Relaxed structures from a DFT study of the gas-phase insertion Al(CH3CH(CH3)O)(CH3)2 + SiCl2 → Al(CH3CH(CH3)O)(SiCl2CH3)(CH3)

They can include metastable forms and fragments. Learned potentials proposed many of the starting structures.

A free molecule (1 Al, 5 C, 2 Cl, 13 H, 1 O and 1 Si atoms, singlet), relaxed in ωB97X-D3(BJ):
23
pbc="F F F"
Al -0.254 0.802 -0.862
C -0.578 1.936 -2.402
H 0.25 2.65 -2.551
H -0.691 1.35 -3.328
H -1.492 2.539 -2.266
C -1.014 -2.966 -0.211
H -0.872 -3.767 0.531
H -2.014 -2.529 -0.063
H -0.976 -3.409 -1.22
C 0.061 -1.896 -0.068
H -0.008 -1.465 0.949
C 1.468 -2.452 -0.257
H 2.217 -1.656 -0.125
H 1.677 -3.246 0.477
H 1.577 -2.871 -1.271
O -0.174 -0.876 -1.034
C 0.08 3.402 1.829
H 0.233 3.553 2.909
H -0.877 3.866 1.542
H 0.893 3.907 1.285
Si 0.062 1.587 1.428
Cl -1.429 0.734 2.594
Cl 1.861 0.808 2.112

The reactants' complex (1 Al, 5 C, 2 Cl, 13 H, 1 O and 1 Si atoms, singlet), relaxed in ωB97X-D3(BJ):
23
pbc="F F F"
Al 1.072 0.223 0.684
C 1.987 1.419 1.886
H 1.557 2.433 1.846
H 1.897 1.067 2.927
H 3.061 1.493 1.652
C 1.456 1.206 -1.383
H 1.45 1.678 -2.382
H 0.496 1.568 -0.964
H 2.319 1.667 -0.875
C -2.408 -1.521 1.209
H -1.834 -1.981 2.028
H -3.009 -0.699 1.629
H -3.091 -2.279 0.793
C -1.468 -0.985 0.136
H -0.875 -1.831 -0.265
C -2.222 -0.336 -1.02
H -1.524 0.008 -1.799
H -2.92 -1.05 -1.485
H -2.797 0.531 -0.657
O -0.592 -0.036 0.724
Cl 3.668 -0.353 -2.638
Si 1.638 -0.622 -2.14
Cl 2.139 -1.6 0.097
